Relaxed crystal structures

W7ReC8 (P-6m2), relaxed in r2SCAN:
{"group": "P-6m2", "cell": {"a": 5.814, "c": 5.654}, "sites": [["Re", "1a", 0, 0, 0], ["W", "1b", 0, 0, 0.5], ["W", "3j", 0.4994, 0.5006, 0], ["W", "3k", 0.501, 0.499, 0.5], ["C", "6n", 0.1661, 0.8339, 0.2479], ["C", "2i", "2/3", "1/3", 0.2492]]}

W3ReC4 (P-6m2), relaxed in r2SCAN:
{"group": "P-6m2", "cell": {"a": 2.903, "c": 11.282}, "sites": [["Re", "1a", 0, 0, 0], ["W", "2g", 0, 0, 0.2491], ["W", "1b", 0, 0, 0.5], ["C", "2h", "1/3", "2/3", 0.1218], ["C", "2h", "1/3", "2/3", 0.3738]]}
